Relaxed surfaces of CaTeO3 (Pnma)

Miller indices refer to the conventional cell with roughly a = 6.5 Å, b = 8.2 Å, c = 5.5 Å. A slab's termination, or an adsorbate's site, needn't be the most stable one. Unless it was free, the lattice is the bulk crystal's, which may come from another functional.

A (001) slab (8 Ca, 24 O and 8 Te atoms), relaxed in r2SCAN:
40
Lattice="6.4284 0 0 0 8.2652 0 0 0 27.0297" pbc="T T F"
O 5.706 2.066 8.394
O 1.86 4.789 8.49
O 1.86 7.608 8.49
Te 3.893 2.066 8.897
Te 2.955 6.199 8.994
Ca 6.405 4.159 9.393
Ca 6.405 8.239 9.393
O 4.152 0.627 10.061
O 4.152 3.506 10.061
O 5.82 6.199 10.385
O 2.679 6.199 10.872
O 0.935 0.69 11.351
O 0.935 3.442 11.351
Ca 3.053 4.136 12.012
Ca 3.053 8.261 12.012
Te 6.268 2.066 12.064
Te 6.261 6.199 12.22
O 5.177 4.799 12.886
O 5.177 7.598 12.886
O 3.531 2.066 13.158
O 0.317 2.066 13.871
O 1.963 4.799 14.144
O 1.963 7.598 14.144
Te 3.046 6.199 14.81
Te 3.054 2.066 14.966
Ca 6.267 4.136 15.018
Ca 6.267 8.261 15.018
O 4.149 0.69 15.679
O 4.149 3.442 15.679
O 5.893 6.199 16.158
O 2.606 6.199 16.644
O 0.937 0.627 16.968
O 0.937 3.506 16.968
Ca 3.191 4.159 17.637
Ca 3.191 8.239 17.637
Te 6.169 6.199 18.035
Te 0.679 2.066 18.132
O 5.074 4.789 18.54
O 5.074 7.608 18.54
O 2.492 2.066 18.636

A (101) slab (12 Ca, 36 O and 12 Te atoms), relaxed in r2SCAN:
60
Lattice="8.2652 0 0 0 8.5829 0 0 0 27.6783" pbc="T T F"
Te 6.199 3.25 7.171
Te 2.066 7.271 7.712
O 4.753 4.23 7.776
O 7.645 4.23 7.776
O 6.199 1.829 8.432
O 0.61 8.099 8.51
O 3.522 8.099 8.51
O 2.066 5.796 8.878
Ca 4.206 1.411 9.58
Ca 8.192 1.411 9.58
Ca 4.295 5.537 9.565
Ca 8.103 5.537 9.565
O 6.199 6.796 10.05
O 2.066 1.842 10.6
O 4.777 3.541 10.598
O 7.62 3.541 10.598
O 4.815 0.314 11.526
O 7.583 0.314 11.526
Te 2.066 7.437 11.575
Te 6.199 7.615 11.734
Te 6.199 3.165 11.78
Te 2.066 3.308 11.786
O 0.65 6.21 11.839
O 3.483 6.21 11.839
O 6.199 4.747 12.797
O 0.699 2.92 13.034
O 3.433 2.92 13.034
O 2.066 8.363 13.219
Ca 0 0.838 13.839
Ca 4.133 0.838 13.839
Ca 0 5.129 13.839
Ca 4.133 5.129 13.839
O 6.199 1.895 14.459
O 4.832 7.338 14.644
O 7.566 7.338 14.644
O 2.066 5.511 14.881
O 4.782 4.048 15.839
O 7.615 4.048 15.839
Te 2.066 2.642 15.944
Te 6.199 6.95 15.892
Te 2.066 7.093 15.898
Te 6.199 2.821 16.103
O 0.682 1.361 16.153
O 3.45 1.361 16.153
O 0.645 6.717 17.08
O 3.488 6.717 17.08
O 6.199 8.416 17.079
O 2.066 3.462 17.628
Ca 0.073 0.264 18.098
Ca 4.059 0.264 18.098
Ca 0.162 4.721 18.114
Ca 3.97 4.721 18.114
O 6.199 4.462 18.8
O 4.743 2.159 19.168
O 7.655 2.159 19.168
O 2.066 8.429 19.246
O 0.62 6.028 19.903
O 3.512 6.028 19.903
Te 6.199 2.987 19.966
Te 2.066 7.008 20.508

A (010) slab (8 Ca, 24 O and 8 Te atoms), relaxed in r2SCAN:
40
Lattice="5.687 0 0 0 6.4284 0 0 0 31.5503" pbc="T T F"
Te 2.513 3.221 7.421
O 4.319 3.351 7.744
O 1.718 4.631 8.38
O 1.978 1.92 8.68
Ca 0.006 3.119 9.508
Ca 2.792 6.343 9.536
O 4.91 0.948 10.205
O 3.775 4.382 10.449
O 1.723 0.454 11.592
O 1.13 3.726 11.601
Te 5.577 0.013 11.707
Te 2.953 3.259 11.706
O 4.91 1.205 13.019
O 3.552 4.302 13.18
Ca 2.828 0.053 13.712
Ca 0.017 3.295 13.714
O 2.056 2.15 14.395
O 0.747 5.435 14.378
Te 2.771 3.282 15.743
Te 0.073 0.068 15.807
O 4.591 2.818 15.771
O 3.939 6.032 15.78
O 2.097 2.221 17.173
O 0.788 5.364 17.155
Ca 2.827 0.081 17.836
Ca 0.015 3.268 17.838
O 4.978 1.088 18.371
O 3.621 4.419 18.531
Te 5.577 0.045 19.844
Te 2.954 3.227 19.843
O 1.714 0.512 19.949
O 1.121 3.668 19.958
O 4.756 1.168 21.102
O 3.62 4.162 21.345
Ca 0.052 3.128 22.014
Ca 2.837 6.333 22.043
O 0.865 5.134 22.87
O 1.126 1.417 23.171
O 4.211 0.137 23.806
Te 0.33 0.007 24.129

A (110) slab (12 Ca, 36 O and 12 Te atoms), relaxed in r2SCAN:
60
Lattice="5.687 0 0 0 10.4708 0 0 0 30.2386" pbc="T T F"
Te 5.631 9.031 7.534
O 5.348 0.386 7.662
O 1.748 8.96 7.926
O 0.87 6.054 8.424
Ca 2.812 7.209 8.875
Ca 5.611 2.076 9.024
O 4.846 8.495 9.184
O 3.972 5.253 9.573
Te 2.89 0.265 10.035
O 3.517 2.053 9.953
Te 0.079 5.618 10.04
O 0.772 3.842 10.113
O 1.089 0.623 10.44
O 2.068 8.012 10.915
Ca 2.842 3.946 11.229
Ca 5.66 9.168 11.316
O 3.611 10.388 11.748
O 4.555 7.283 12.243
Te 5.594 2.339 12.604
O 4.874 4.086 12.626
O 2.068 5.768 12.559
Te 2.738 7.536 12.629
O 1.732 2.612 12.945
O 0.757 9.942 13.403
Ca 2.827 0.687 13.837
Ca 5.671 5.916 13.844
O 4.92 1.868 14.31
O 3.928 9.249 14.758
Te 2.909 4.285 15.117
O 3.579 6.062 15.107
O 0.735 7.751 15.132
Te 0.066 9.528 15.122
O 1.085 4.564 15.481
O 2.076 1.475 15.928
Ca 5.671 2.656 16.401
Ca 2.827 7.897 16.395
O 3.6 3.871 16.835
O 4.576 0.73 17.294
Te 2.751 1.004 17.634
Te 5.581 6.277 17.61
O 2.031 9.728 17.612
O 4.911 8.046 17.68
O 1.712 6.531 17.996
O 0.768 3.425 18.49
Ca 2.817 4.645 18.923
Ca 5.685 9.867 19.01
O 4.911 5.801 19.324
O 3.932 2.719 19.798
O 3.615 9.971 20.126
Te 0.047 3.077 20.203
Te 2.923 8.195 20.199
O 0.674 1.289 20.286
O 1.128 8.56 20.666
O 2.002 5.319 21.055
Ca 2.767 1.266 21.215
Ca 5.656 6.604 21.364
O 3.713 7.759 21.815
O 4.592 4.853 22.313
O 2.505 2.956 22.576
Te 2.788 4.782 22.705
